Relaxed crystal structures

TaSe2 (P-6m2), relaxed in optB86b-vdW:
{"group": "P-6m2", "cell": {"a": 3.445, "c": 25.553}, "sites": [["Ta", "1a", 0, 0, 0], ["Ta", "1d", "1/3", "2/3", 0.5], ["Ta", "2g", 0, 0, 0.2483], ["Se", "2g", 0, 0, 0.4341], ["Se", "2h", "1/3", "2/3", 0.0658], ["Se", "2i", "2/3", "1/3", 0.1827], ["Se", "2i", "2/3", "1/3", 0.3143]]}

TaS2 (P-3m1), relaxed in optB86b-vdW:
{"group": "P-3m1", "cell": {"a": 3.348, "c": 5.93}, "sites": [["Ta", "1a", 0, 0, 0], ["S", "2d", "1/3", "2/3", 0.2602]]}

TaS2 (R3m), relaxed in optB86b-vdW:
{"group": "R3m", "cell": {"a": 3.316, "c": 18.299}, "sites": [["Ta", "3a", 0, 0, 0], ["S", "3a", 0, 0, 0.2478], ["S", "3a", 0, 0, 0.4192]]}

TaWSe (P4/nmm), relaxed in optB86b-vdW:
{"group": "P4/nmm", "origin": 2, "cell": {"a": 3.309, "c": 10.074}, "sites": [["W", "2c", 0.25, 0.25, 0.0729], ["Ta", "2c", 0.25, 0.25, 0.7719], ["Se", "2c", 0.25, 0.25, 0.3576]]}

Ta2Se (P4/nmm), relaxed in optB86b-vdW:
{"group": "P4/nmm", "origin": 2, "cell": {"a": 3.374, "c": 9.946}, "sites": [["Ta", "2c", 0.25, 0.25, 0.076], ["Ta", "2c", 0.25, 0.25, 0.7604], ["Se", "2c", 0.25, 0.25, 0.3635]]}

TaS2 (P63/mmc), relaxed in optB86b-vdW:
{"group": "P6_3/mmc", "cell": {"a": 3.317, "c": 12.315}, "sites": [["Ta", "2c", "1/3", "2/3", 0.25], ["S", "4f", "1/3", "2/3", 0.6227]]}

TaRuSi (Pnma), relaxed in optB86b-vdW:
{"group": "Pnma", "cell": {"a": 6.29, "b": 3.852, "c": 7.26}, "sites": [["Ta", "4c", 0.0212, 0.25, 0.6818], ["Ru", "4c", 0.153, 0.25, 0.0623], ["Si", "4c", 0.773, 0.25, 0.1225]]}

TaNbS4 (R3m), relaxed in optB86b-vdW:
{"group": "R3m", "cell": {"a": 3.319, "c": 36.488}, "sites": [["Ta", "3a", 0, 0, 0], ["Nb", "3a", 0, 0, 0.5001], ["S", "3a", 0, 0, 0.1238], ["S", "3a", 0, 0, 0.2099], ["S", "3a", 0, 0, 0.6238], ["S", "3a", 0, 0, 0.7097]]}

TaS2 (P63/mmc), relaxed in optB86b-vdW:
{"group": "P6_3/mmc", "cell": {"a": 3.333, "c": 23.69}, "sites": [["Ta", "2a", 0, 0, 0], ["Ta", "2b", 0, 0, 0.25], ["S", "4f", "1/3", "2/3", 0.0653], ["S", "4f", "1/3", "2/3", 0.6842]]}

TaS2 (P63mc), relaxed in optB86b-vdW:
{"group": "P6_3mc", "cell": {"a": 3.317, "c": 24.531}, "sites": [["Ta", "2b", "1/3", "2/3", 0], ["Ta", "2a", 0, 0, 0.2512], ["S", "2a", 0, 0, 0.0639], ["S", "2a", 0, 0, 0.9361], ["S", "2b", "1/3", "2/3", 0.1874], ["S", "2b", "1/3", "2/3", 0.3151]]}
